Relaxed structures: I4/mcm Mo5Ge3(101) on Pnnm CuSe2(010)

2 cells of Mo5Ge3(101) on 6 of CuSe2(010), with [010] along [100]; the film is strained by +1.8% and +1.8% in the plane and −1.1% along its normal. The learned potential PET-MAD placed the film on the substrate, for up to three pairs of terminations. DFT then relaxed up to 6 Å on each side of the interface, with the rest of the substrate held and the rest of the film rigid, and the same atoms of each slab alone.

The interface (24 Cu, 36 Ge, 60 Mo and 48 Se atoms), relaxed in r2SCAN+rVV10:
168
Lattice="0 10.012 0 -11.2114 0 0 0 0 38.4" pbc="T T F"
Se -7.483 3.913 6.989
Se -3.746 3.913 6.989
Se -0.009 3.913 6.989
Se -7.483 8.919 6.989
Se -3.746 8.919 6.989
Se -0.009 8.919 6.989
Cu -9.351 2.552 7.901
Cu -5.614 2.552 7.901
Cu -1.877 2.552 7.901
Cu -9.351 7.558 7.901
Cu -5.614 7.558 7.901
Cu -1.877 7.558 7.901
Se -7.48 0.889 8.262
Se -3.743 0.889 8.262
Se -0.006 0.889 8.262
Se -7.48 5.895 8.262
Se -3.743 5.895 8.262
Se -0.006 5.895 8.262
Se -9.348 3.469 10.181
Se -5.611 3.469 10.181
Se -1.874 3.469 10.181
Se -9.348 8.475 10.181
Se -5.611 8.475 10.181
Se -1.874 8.475 10.181
Cu -7.481 0.02 10.813
Cu -3.744 0.02 10.813
Cu -0.006 0.02 10.813
Cu -7.481 5.026 10.813
Cu -3.744 5.026 10.813
Cu -0.006 5.026 10.813
Se -9.347 1.563 11.543
Se -5.609 1.563 11.543
Se -1.872 1.563 11.543
Se -9.347 6.569 11.543
Se -5.609 6.569 11.543
Se -1.872 6.569 11.543
Se -0.146 4.156 13.203
Se -7.528 4.136 13.305
Se -3.668 9.139 13.29
Se -0.046 9.067 13.334
Se -7.445 9.102 13.406
Se -3.724 3.944 13.702
Cu -1.819 2.458 13.847
Cu -9.403 2.639 13.833
Cu -5.635 2.557 13.793
Cu -9.42 7.502 13.798
Cu -5.651 7.524 13.825
Cu -1.993 7.477 13.849
Se -11.15 1.025 14.601
Se -0.216 6.024 14.684
Se -7.622 6.081 14.689
Se -3.462 0.886 14.835
Se -7.265 1.049 14.761
Se -3.893 6.56 15.208
Cu -4.15 4.143 16.041
Se -9.594 3.221 16.205
Cu -6.03 9.803 16.282
Cu -0.357 4.421 16.476
Cu -8.108 4.946 16.801
Se -4.307 8.36 16.839
Cu -2.37 9.772 16.82
Se -0.796 8.039 17.193
Se -6.165 3.434 17.306
Se -2.338 3.803 17.593
Se -7.956 8.79 17.578
Se -0.538 0.957 17.803
Se -6.135 5.92 17.855
Se -4.71 1.026 18.211
Se -10.21 5.793 18.211
Cu -10.119 8.743 18.459
Se -8.734 1.602 18.838
Se -3.216 6.424 18.944
Mo -2.373 1.839 19.213
Mo -8.011 6.832 19.216
Mo -0.948 7.329 19.63
Mo -6.496 2.411 19.661
Mo -2.146 4.565 20.15
Mo -7.826 9.654 20.088
Ge -7.824 4.518 20.23
Ge -2.254 9.48 20.175
Mo -11.087 0.457 20.313
Ge -0.183 3.031 20.268
Ge -5.828 8.111 20.252
Mo -5.414 5.518 20.351
Mo -4.752 0.461 20.649
Mo -10.371 5.403 20.669
Ge -4.271 3.095 20.752
Ge -9.935 8.036 20.815
Mo -9.087 2.415 21.203
Mo -3.506 7.414 21.247
Mo -2.154 1.953 21.906
Mo -7.749 6.979 21.894
Ge -6.877 1.303 22.106
Ge -1.262 6.301 22.123
Mo -6.322 3.845 22.459
Mo -3.316 4.702 22.521
Mo -0.746 8.86 22.455
Mo -8.939 9.712 22.489
Ge -8.88 4.654 22.589
Ge -3.29 9.669 22.577
Mo -0.388 3.909 22.745
Mo -6 8.938 22.736
Ge -11.05 1.335 22.908
Ge -5.458 6.35 22.912
Mo -4.66 1.994 23.326
Mo -10.266 6.995 23.351
Mo -8.858 2.335 24.046
Mo -3.253 7.345 24.043
Ge -2.45 3.014 24.405
Ge -8.057 8.026 24.397
Mo -1.856 0.472 24.661
Ge -10.103 4.706 24.746
Mo -4.497 4.697 24.75
Mo -7.461 5.478 24.661
Mo -10.102 9.703 24.75
Ge -4.497 9.712 24.746
Mo -7.146 0.465 24.832
Mo -1.54 5.471 24.832
Ge -6.586 3.013 25.099
Ge -0.98 8.019 25.099
Mo -0.132 2.397 25.511
Mo -5.738 7.403 25.511
Mo -4.388 2.006 26.178
Mo -9.994 7.012 26.178
Ge -9.141 1.393 26.584
Ge -3.535 6.399 26.584
Mo -8.605 3.946 26.869
Mo -5.617 4.708 26.907
Ge -0.037 4.695 26.908
Mo -2.999 8.952 26.869
Ge -5.642 9.701 26.908
Mo -0.011 9.714 26.907
Mo -2.654 3.938 26.98
Mo -8.26 8.944 26.98
Ge -2.079 1.412 27.275
Ge -7.685 6.418 27.275
Mo -6.85 2.008 27.7
Mo -1.244 7.014 27.7
Mo -11.097 2.413 28.379
Mo -5.492 7.419 28.379
Ge -4.626 2.966 28.703
Ge -10.231 7.972 28.703
Mo -4.113 0.409 28.937
Mo -9.719 5.415 28.937
Mo -6.788 4.724 29.119
Ge -1.272 4.675 29.064
Ge -6.877 9.681 29.064
Mo -1.182 9.73 29.119
Mo -9.404 0.411 29.201
Mo -3.798 5.417 29.201
Ge -8.852 2.949 29.68
Ge -3.246 7.955 29.68
Mo -2.329 2.386 29.895
Mo -7.934 7.392 29.895
Mo -6.566 1.909 30.324
Mo -0.96 6.915 30.324
Mo -10.898 4.167 30.898
Mo -5.292 9.173 30.898
Ge -0.149 1.489 31.017
Ge -5.755 6.495 31.017
Mo -4.856 4.003 31.077
Mo -10.461 9.009 31.077
Mo -7.921 4.841 31.185
Mo -2.316 9.848 31.185
Ge -4.272 1.468 31.506
Ge -2.307 4.706 31.463
Ge -9.877 6.474 31.506
Ge -7.913 9.712 31.463

The strained slab of I4/mcm Mo5Ge3(101) alone (36 Ge and 60 Mo atoms), relaxed in r2SCAN+rVV10:
96
Lattice="0 10.012 0 -11.2114 0 0 0 0 25.6" pbc="T T F"
Mo -2.114 1.802 6.837
Mo -7.712 6.806 6.837
Ge -8.116 4.334 6.937
Ge -2.517 9.341 6.918
Ge -11.172 3.127 7.306
Ge -5.568 8.144 7.306
Mo -6.555 2.403 7.451
Mo -0.953 7.429 7.461
Ge -4.117 3.193 7.642
Ge -9.721 8.189 7.645
Mo -0.011 0.385 7.745
Mo -1.947 4.733 7.691
Mo -5.601 5.403 7.749
Mo -7.56 9.746 7.691
Mo -4.688 0.58 7.937
Mo -10.302 5.577 7.943
Mo -8.995 2.379 8.504
Mo -3.39 7.394 8.505
Mo -2.084 2.016 9.205
Mo -7.688 7.018 9.205
Ge -6.871 1.313 9.7
Mo -6.34 3.933 9.68
Ge -1.273 6.32 9.701
Mo -0.74 8.938 9.698
Ge -8.864 4.683 9.803
Mo -3.313 4.655 9.763
Mo -8.916 9.662 9.761
Ge -3.261 9.693 9.803
Mo -0.318 3.911 10.011
Mo -5.926 8.917 10.015
Ge -10.967 1.359 10.215
Ge -5.362 6.367 10.221
Mo -4.554 2.058 10.603
Mo -10.163 7.062 10.599
Mo -8.852 2.397 11.337
Mo -3.245 7.407 11.337
Ge -2.405 3.033 11.725
Ge -8.013 8.038 11.725
Mo -1.834 0.472 11.971
Mo -7.439 5.478 11.971
Mo -7.124 0.465 12.142
Ge -10.081 4.706 12.056
Mo -4.475 4.698 12.059
Mo -1.518 5.471 12.142
Mo -10.08 9.704 12.059
Ge -4.475 9.712 12.056
Ge -6.564 3.013 12.409
Ge -0.958 8.019 12.409
Mo -0.11 2.397 12.82
Mo -5.716 7.403 12.82
Mo -4.366 2.006 13.488
Mo -9.972 7.013 13.488
Ge -9.119 1.393 13.894
Ge -3.513 6.399 13.894
Mo -8.583 3.947 14.179
Mo -5.595 4.708 14.216
Ge -0.015 4.695 14.218
Mo -2.977 8.953 14.179
Mo -11.201 9.714 14.216
Ge -5.62 9.701 14.218
Mo -2.632 3.939 14.29
Mo -8.238 8.945 14.29
Ge -2.057 1.412 14.585
Ge -7.663 6.418 14.585
Mo -6.828 2.008 15.01
Mo -1.222 7.014 15.01
Mo -11.075 2.414 15.688
Mo -5.47 7.42 15.688
Ge -4.604 2.966 16.012
Ge -10.209 7.973 16.012
Mo -4.091 0.409 16.247
Mo -9.697 5.415 16.247
Mo -6.766 4.724 16.429
Ge -1.25 4.676 16.374
Ge -6.855 9.681 16.374
Mo -1.16 9.73 16.429
Mo -9.382 0.411 16.511
Mo -3.776 5.418 16.511
Ge -8.83 2.95 16.99
Ge -3.224 7.956 16.99
Mo -2.307 2.386 17.205
Mo -7.912 7.392 17.205
Mo -6.544 1.909 17.634
Mo -0.938 6.915 17.634
Mo -10.876 4.168 18.207
Mo -5.27 9.174 18.207
Ge -0.128 1.489 18.327
Ge -5.733 6.495 18.327
Mo -4.834 4.003 18.387
Mo -10.439 9.009 18.387
Mo -7.899 4.842 18.495
Mo -2.294 9.848 18.495
Ge -4.25 1.468 18.816
Ge -2.285 4.706 18.773
Ge -9.855 6.474 18.816
Ge -7.891 9.712 18.773

The interface (24 Cu, 36 Ge, 60 Mo and 48 Se atoms), relaxed in r2SCAN+rVV10:
168
Lattice="0 10.012 0 -11.2114 0 0 0 0 38.4" pbc="T T F"
Se -7.483 3.913 7.016
Se -3.746 3.913 7.016
Se -0.009 3.913 7.016
Se -7.483 8.919 7.016
Se -3.746 8.919 7.016
Se -0.009 8.919 7.016
Cu -9.351 2.552 7.928
Cu -5.614 2.552 7.928
Cu -1.877 2.552 7.928
Cu -9.351 7.558 7.928
Cu -5.614 7.558 7.928
Cu -1.877 7.558 7.928
Se -7.48 0.889 8.29
Se -3.743 0.889 8.29
Se -0.006 0.889 8.29
Se -7.48 5.895 8.29
Se -3.743 5.895 8.29
Se -0.006 5.895 8.29
Se -9.348 3.469 10.209
Se -5.611 3.469 10.209
Se -1.874 3.469 10.209
Se -9.348 8.475 10.209
Se -5.611 8.475 10.209
Se -1.874 8.475 10.209
Cu -7.481 0.02 10.841
Cu -3.744 0.02 10.841
Cu -0.006 0.02 10.841
Cu -7.481 5.026 10.841
Cu -3.744 5.026 10.841
Cu -0.006 5.026 10.841
Se -9.347 1.563 11.571
Se -5.609 1.563 11.571
Se -1.872 1.563 11.571
Se -9.347 6.569 11.571
Se -5.609 6.569 11.571
Se -1.872 6.569 11.571
Se -3.606 9.088 13.226
Se -7.531 4.11 13.322
Se -0.035 4.087 13.285
Se -7.498 9.044 13.31
Se -3.628 4.105 13.408
Se -11.21 9.049 13.403
Cu -1.795 2.446 13.841
Cu -9.327 7.452 13.85
Cu -1.845 7.485 13.841
Cu -9.398 2.495 13.937
Cu -5.606 2.544 13.869
Cu -5.602 7.625 14.017
Se -7.488 0.997 14.632
Se -3.57 0.934 14.674
Se -0.037 5.993 14.695
Se -3.724 6.125 14.742
Se -0.006 0.948 14.76
Se -7.535 5.946 14.807
Se -4.976 3.176 16.197
Se -5.577 8.555 16.339
Se -9.681 3.115 16.37
Cu -3.445 9.393 16.506
Cu -0.351 4.543 16.636
Cu -7.288 0.117 16.829
Cu -7.864 4.643 16.792
Cu -4.22 5.314 16.932
Se -1.283 8.754 17.126
Se -2.538 3.742 17.673
Se -6.661 2.521 17.836
Cu -9.392 1.221 17.853
Se -1.304 6.396 17.867
Se -8.95 8.838 17.89
Se -6.106 6.327 18.153
Se -0.651 1.419 18.26
Se -3.856 0.687 18.639
Se -9.317 5.584 18.657
Mo -7.13 4.452 19.635
Mo -1.595 9.524 19.585
Mo -2.491 2.38 19.861
Mo -8.013 7.377 19.87
Ge -8.372 2.152 19.992
Ge -2.78 7.215 19.957
Ge -6.337 9.194 20.01
Mo -5.753 1.688 20.11
Ge -0.723 4.131 20.111
Mo -0.239 6.624 20.207
Ge -10.336 9.056 20.407
Mo -10.856 1.626 20.517
Ge -4.689 4.088 20.538
Mo -5.279 6.691 20.517
Mo -9.482 4.522 20.982
Mo -3.894 9.606 20.99
Mo -8.218 0.069 21.73
Mo -2.595 5.124 21.69
Ge -1.738 0.719 21.994
Ge -7.353 5.727 21.997
Mo -9.383 7.383 22.205
Mo -3.768 2.355 22.275
Mo -6.747 3.207 22.303
Mo -1.164 8.179 22.275
Ge -9.278 2.354 22.404
Ge -3.689 7.391 22.391
Mo -6.414 8.116 22.521
Mo -0.798 3.079 22.56
Ge -5.852 0.681 22.664
Ge -0.228 5.665 22.688
Mo -10.696 0.012 23.127
Mo -5.093 5.044 23.14
Mo -9.272 4.661 23.823
Mo -3.677 9.67 23.829
Ge -2.869 4.006 24.17
Ge -8.475 9.003 24.172
Mo -7.837 1.508 24.483
Mo -4.903 2.321 24.515
Mo -2.235 6.515 24.475
Mo -10.513 7.334 24.502
Mo -1.956 1.562 24.635
Ge -10.485 2.321 24.559
Mo -7.567 6.574 24.628
Ge -4.89 7.338 24.553
Ge -7.006 4.023 24.885
Ge -1.401 9.029 24.885
Mo -0.553 4.639 25.297
Mo -6.158 9.645 25.297
Mo -10.415 0.024 25.965
Mo -4.809 5.029 25.965
Ge -3.956 0.637 26.371
Ge -9.562 5.643 26.371
Mo -9.009 3.095 26.633
Mo -3.403 8.101 26.633
Mo -6.046 2.326 26.721
Ge -0.446 2.332 26.72
Ge -6.051 7.338 26.72
Mo -0.441 7.332 26.721
Mo -3.076 3.108 26.775
Mo -8.682 8.114 26.775
Ge -8.131 0.638 27.101
Ge -2.525 5.644 27.101
Mo -1.649 0.029 27.471
Mo -7.255 5.035 27.471
Mo -0.354 4.634 28.161
Mo -5.959 9.64 28.161
Ge -5.075 4.04 28.513
Ge -10.68 9.046 28.513
Mo -10.159 1.602 28.758
Mo -4.553 6.608 28.758
Ge -1.682 2.331 28.895
Ge -7.288 7.337 28.895
Mo -7.171 2.328 28.977
Mo -1.565 7.334 28.977
Mo -4.216 1.56 29.056
Ge -9.201 4.008 29.064
Mo -9.822 6.566 29.056
Ge -3.595 9.014 29.064
Mo -2.816 4.608 29.701
Mo -8.422 9.614 29.701
Mo -1.447 0.102 30.281
Mo -7.053 5.108 30.281
Mo -0.075 3.056 30.718
Mo -5.68 8.062 30.718
Ge -6.369 0.674 30.931
Mo -5.145 3.024 30.939
Ge -0.763 5.68 30.931
Mo -10.751 8.03 30.939
Mo -8.441 2.494 31.037
Mo -2.836 7.5 31.037
Mo -3.865 0.158 31.291
Ge -10.3 0.666 31.309
Mo -9.47 5.164 31.291
Ge -4.694 5.672 31.309
Ge -2.589 2.444 31.443
Ge -8.194 7.45 31.443

The strained slab of I4/mcm Mo5Ge3(101) alone (36 Ge and 60 Mo atoms), relaxed in r2SCAN+rVV10:
96
Lattice="0 10.012 0 -11.2114 0 0 0 0 25.6" pbc="T T F"
Ge -8.279 2.264 7.013
Ge -2.673 7.27 7.013
Ge -0.674 4.008 7.059
Mo -7.139 4.656 7.079
Ge -6.28 9.014 7.059
Mo -1.533 9.662 7.079
Mo -2.499 2.127 7.321
Mo -8.105 7.133 7.321
Ge -4.591 4.052 7.45
Mo -5.649 1.609 7.497
Mo -0.043 6.615 7.497
Ge -10.197 9.058 7.45
Mo -10.849 1.644 7.719
Mo -5.243 6.65 7.719
Mo -9.499 4.573 8.134
Mo -3.893 9.579 8.133
Mo -8.107 0.072 8.771
Mo -2.502 5.078 8.771
Mo -6.676 3.153 9.315
Mo -1.07 8.159 9.315
Ge -1.73 0.707 9.37
Mo -3.75 2.383 9.416
Ge -7.336 5.713 9.37
Mo -9.355 7.389 9.416
Ge -9.212 2.332 9.511
Ge -3.606 7.338 9.511
Mo -0.734 3.119 9.662
Mo -6.34 8.125 9.662
Ge -5.817 0.658 9.915
Ge -0.211 5.665 9.915
Mo -10.588 0.009 10.26
Mo -4.983 5.014 10.261
Mo -9.28 4.631 10.972
Mo -3.674 9.637 10.972
Ge -2.814 4.007 11.316
Ge -8.42 9.013 11.316
Mo -7.821 1.501 11.633
Mo -2.215 6.507 11.633
Ge -10.461 2.314 11.696
Mo -4.899 2.359 11.706
Ge -4.855 7.32 11.696
Mo -10.505 7.365 11.707
Mo -1.939 1.576 11.84
Mo -7.545 6.582 11.84
Ge -6.99 4.032 12.051
Ge -1.385 9.038 12.051
Mo -0.537 4.648 12.462
Mo -6.142 9.654 12.462
Mo -10.399 0.033 13.13
Mo -4.793 5.039 13.13
Ge -3.94 0.646 13.536
Ge -9.546 5.652 13.536
Mo -8.993 3.104 13.798
Mo -3.387 8.11 13.798
Mo -6.03 2.335 13.886
Ge -0.429 2.341 13.885
Mo -3.06 3.117 13.941
Ge -6.035 7.347 13.885
Mo -0.424 7.341 13.886
Mo -8.666 8.123 13.941
Ge -8.115 0.648 14.266
Ge -2.509 5.654 14.266
Mo -1.633 0.038 14.636
Mo -7.239 5.044 14.636
Mo -0.338 4.643 15.326
Mo -5.943 9.649 15.326
Ge -5.059 4.049 15.678
Ge -10.664 9.055 15.678
Mo -10.143 1.611 15.923
Mo -4.537 6.617 15.923
Mo -7.155 2.337 16.142
Ge -1.666 2.34 16.061
Ge -7.272 7.346 16.061
Mo -1.549 7.343 16.142
Mo -4.2 1.569 16.221
Ge -9.185 4.018 16.229
Mo -9.806 6.575 16.221
Ge -3.579 9.024 16.229
Mo -2.8 4.617 16.866
Mo -8.406 9.623 16.866
Mo -1.431 0.111 17.446
Mo -7.037 5.117 17.446
Mo -0.058 3.065 17.883
Mo -5.664 8.071 17.883
Ge -6.353 0.683 18.096
Mo -5.129 3.033 18.104
Ge -0.747 5.689 18.096
Mo -10.734 8.039 18.104
Mo -8.425 2.503 18.202
Mo -2.819 7.509 18.202
Mo -3.848 0.167 18.456
Ge -10.284 0.675 18.474
Mo -9.454 5.173 18.456
Ge -4.678 5.681 18.474
Ge -2.573 2.454 18.608
Ge -8.178 7.46 18.608

The interface (24 Cu, 36 Ge, 60 Mo and 48 Se atoms), relaxed in r2SCAN+rVV10:
168
Lattice="0 10.012 0 -11.2114 0 0 0 0 38.4" pbc="T T F"
Se -7.483 3.913 6.756
Se -3.746 3.913 6.756
Se -0.009 3.913 6.756
Se -7.483 8.919 6.756
Se -3.746 8.919 6.756
Se -0.009 8.919 6.756
Cu -9.351 2.552 7.668
Cu -5.614 2.552 7.668
Cu -1.877 2.552 7.668
Cu -9.351 7.558 7.668
Cu -5.614 7.558 7.668
Cu -1.877 7.558 7.668
Se -7.48 0.889 8.029
Se -3.743 0.889 8.029
Se -0.006 0.889 8.029
Se -7.48 5.895 8.029
Se -3.743 5.895 8.029
Se -0.006 5.895 8.029
Se -9.348 3.469 9.948
Se -5.611 3.469 9.948
Se -1.874 3.469 9.948
Se -9.348 8.475 9.948
Se -5.611 8.475 9.948
Se -1.874 8.475 9.948
Cu -7.481 0.02 10.58
Cu -3.744 0.02 10.58
Cu -0.006 0.02 10.58
Cu -7.481 5.026 10.58
Cu -3.744 5.026 10.58
Cu -0.006 5.026 10.58
Se -9.347 1.563 11.31
Se -5.609 1.563 11.31
Se -1.872 1.563 11.31
Se -9.347 6.569 11.31
Se -5.609 6.569 11.31
Se -1.872 6.569 11.31
Se -0.001 4.078 12.982
Se -0.011 9.055 13.02
Se -7.51 4.059 13.077
Se -3.725 4.101 13.059
Se -7.525 9.179 13.056
Se -3.673 9.056 13.158
Cu -9.415 2.511 13.547
Cu -1.79 7.452 13.596
Cu -9.297 7.58 13.63
Cu -1.916 2.532 13.661
Cu -5.571 7.569 13.721
Cu -5.622 2.556 13.795
Se -0.117 0.973 14.386
Se -10.991 5.97 14.439
Se -7.416 6.019 14.397
Se -3.789 0.971 14.539
Se -7.681 1.069 14.509
Se -3.572 6.007 14.5
Se -1.228 3.472 16.083
Se -6.033 8.551 16.097
Se -5.276 3.404 16.256
Se -10.028 8.14 16.285
Cu -8.155 9.614 16.349
Cu -0.54 9.719 16.35
Cu -3.26 4.6 16.379
Cu -10.466 4.686 16.448
Cu -7.039 4.936 16.456
Cu -4.203 9.887 16.661
Se -2.383 8.599 17.314
Se -8.631 3.672 17.549
Se -0.925 1.694 17.716
Se -6.328 6.823 17.751
Se -5.581 1.518 17.918
Se -11.099 6.435 18.046
Se -8.78 0.567 18.484
Se -3.163 5.593 18.513
Mo -7.51 2.376 19.617
Mo -1.855 7.421 19.56
Ge -2.087 2.308 19.774
Ge -5.796 4.168 19.79
Ge -7.669 7.365 19.768
Ge -0.153 9.176 19.818
Mo -10.68 1.623 19.905
Mo -5.037 6.638 19.946
Ge -9.731 4.126 20.07
Ge -4.172 9.134 20.126
Mo -4.648 1.744 20.223
Mo -10.216 6.696 20.278
Mo -3.37 4.446 20.748
Mo -8.951 9.467 20.75
Mo -2.071 0.115 21.378
Mo -7.657 5.127 21.394
Ge -6.789 0.68 21.605
Ge -1.2 5.691 21.613
Mo -8.803 2.385 21.924
Mo -0.55 3.163 21.949
Mo -3.174 7.393 21.936
Mo -6.146 8.156 21.961
Ge -3.095 2.34 22.16
Mo -5.846 3.054 22.23
Ge -8.678 7.361 22.171
Mo -0.235 8.053 22.243
Ge -10.87 0.621 22.355
Ge -5.258 5.625 22.379
Mo -4.53 0.03 22.786
Mo -10.14 5.019 22.804
Mo -3.073 4.664 23.53
Mo -8.68 9.679 23.539
Ge -7.904 3.998 23.868
Ge -2.296 9.007 23.869
Mo -1.651 1.5 24.166
Mo -9.942 2.316 24.188
Mo -7.254 6.506 24.176
Mo -4.324 7.324 24.19
Mo -6.983 1.55 24.307
Ge -4.318 2.333 24.268
Mo -1.369 6.551 24.313
Ge -9.919 7.338 24.27
Ge -0.794 3.994 24.581
Ge -6.395 9.004 24.576
Mo -5.583 4.652 24.992
Mo -11.189 9.658 24.992
Mo -4.234 0.037 25.659
Mo -9.84 5.043 25.659
Ge -8.987 0.65 26.066
Ge -3.381 5.656 26.066
Mo -2.828 3.108 26.327
Mo -8.434 8.114 26.327
Mo -11.077 2.339 26.415
Ge -5.476 2.345 26.415
Mo -5.471 7.345 26.415
Ge -11.082 7.351 26.415
Mo -8.114 3.12 26.5
Mo -2.508 8.126 26.5
Ge -1.934 0.669 26.735
Ge -7.54 5.675 26.735
Mo -6.686 0.043 27.146
Mo -1.08 5.049 27.146
Mo -5.397 4.643 27.844
Mo -11.002 9.649 27.844
Ge -10.16 4.045 28.244
Ge -4.554 9.051 28.244
Mo -3.98 1.606 28.459
Mo -9.586 6.612 28.459
Mo -9.207 1.599 28.733
Ge -6.685 2.32 28.655
Mo -1.03 2.335 28.664
Mo -3.601 6.605 28.733
Mo -6.636 7.341 28.664
Ge -1.079 7.326 28.655
Ge -3.044 4.026 28.761
Ge -8.65 9.031 28.761
Mo -7.855 4.637 29.294
Mo -2.25 9.643 29.294
Mo -6.518 0.043 29.972
Mo -0.912 5.049 29.972
Mo -5.09 3.134 30.466
Mo -10.695 8.14 30.466
Ge -0.161 0.791 30.62
Ge -5.767 5.798 30.62
Mo -2.404 2.34 30.733
Mo -9.956 3.062 30.697
Mo -8.01 7.346 30.733
Mo -4.35 8.068 30.697
Mo -8.934 0.163 30.996
Mo -3.329 5.169 30.996
Ge -4.383 0.702 31.237
Ge -9.988 5.708 31.237
Ge -7.391 2.103 31.496
Ge -1.786 7.109 31.496
Mo -7.8 4.568 31.686
Mo -2.194 9.574 31.686

The strained slab of I4/mcm Mo5Ge3(101) alone (36 Ge and 60 Mo atoms), relaxed in r2SCAN+rVV10:
96
Lattice="0 10.012 0 -11.2114 0 0 0 0 25.6" pbc="T T F"
Ge -5.606 4.133 6.688
Ge 0.001 9.139 6.687
Ge -1.902 2.343 6.815
Ge -7.508 7.349 6.815
Mo -7.616 2.506 7.086
Mo -2.009 7.513 7.086
Mo -10.575 1.645 7.224
Ge -9.819 4.186 7.163
Mo -4.97 6.651 7.224
Ge -4.214 9.191 7.162
Mo -4.581 1.813 7.375
Mo -10.187 6.819 7.375
Mo -3.356 4.561 7.975
Mo -8.962 9.568 7.975
Mo -7.586 4.969 8.382
Mo -1.98 9.975 8.381
Ge -6.669 0.617 8.55
Ge -1.064 5.623 8.55
Mo -8.733 2.372 9.124
Mo -0.467 3.127 9.127
Mo -3.128 7.378 9.123
Mo -6.072 8.132 9.127
Ge -2.962 2.292 9.18
Ge -8.569 7.298 9.18
Mo -5.754 3.056 9.316
Mo -0.149 8.062 9.316
Ge -10.885 0.611 9.581
Ge -5.279 5.617 9.582
Mo -4.464 0.018 9.903
Mo -10.07 5.024 9.903
Mo -3.046 4.665 10.61
Mo -8.652 9.671 10.61
Ge -7.857 4.012 11.007
Ge -2.251 9.018 11.007
Mo -1.651 1.506 11.301
Mo -7.256 6.512 11.301
Mo -6.951 1.551 11.417
Mo -9.916 2.329 11.38
Ge -4.275 2.329 11.355
Mo -1.345 6.557 11.417
Ge -9.881 7.335 11.355
Mo -4.31 7.335 11.38
Ge -0.766 4.012 11.715
Ge -6.372 9.018 11.715
Mo -5.551 4.648 12.124
Mo -11.157 9.654 12.124
Mo -4.202 0.032 12.792
Mo -9.807 5.038 12.792
Ge -8.954 0.645 13.198
Ge -3.349 5.652 13.198
Mo -11.045 2.335 13.548
Ge -5.444 2.341 13.547
Mo -2.796 3.104 13.459
Ge -11.05 7.347 13.547
Mo -5.439 7.341 13.548
Mo -8.401 8.11 13.459
Mo -8.082 3.115 13.633
Mo -2.476 8.121 13.633
Ge -1.901 0.665 13.867
Ge -7.507 5.671 13.867
Mo -6.653 0.039 14.278
Mo -1.048 5.045 14.278
Mo -5.364 4.638 14.976
Mo -10.97 9.644 14.976
Ge -10.127 4.041 15.376
Ge -4.522 9.047 15.376
Mo -3.948 1.602 15.591
Mo -9.554 6.608 15.591
Ge -6.652 2.315 15.787
Mo -0.998 2.331 15.797
Mo -6.603 7.337 15.797
Ge -1.046 7.321 15.787
Mo -9.174 1.595 15.865
Ge -3.012 4.021 15.893
Mo -3.568 6.601 15.865
Ge -8.618 9.027 15.893
Mo -7.823 4.632 16.427
Mo -2.217 9.638 16.427
Mo -6.485 0.038 17.105
Mo -0.879 5.044 17.105
Mo -5.057 3.129 17.598
Mo -10.663 8.135 17.598
Ge -0.128 0.787 17.753
Mo -9.923 3.058 17.829
Ge -5.734 5.793 17.753
Mo -4.317 8.064 17.829
Mo -2.372 2.336 17.865
Mo -7.977 7.341 17.865
Mo -8.902 0.158 18.129
Mo -3.296 5.164 18.129
Ge -4.35 0.698 18.369
Ge -9.956 5.704 18.369
Ge -7.359 2.099 18.628
Ge -1.753 7.105 18.628
Mo -7.767 4.564 18.819
Mo -2.162 9.57 18.819
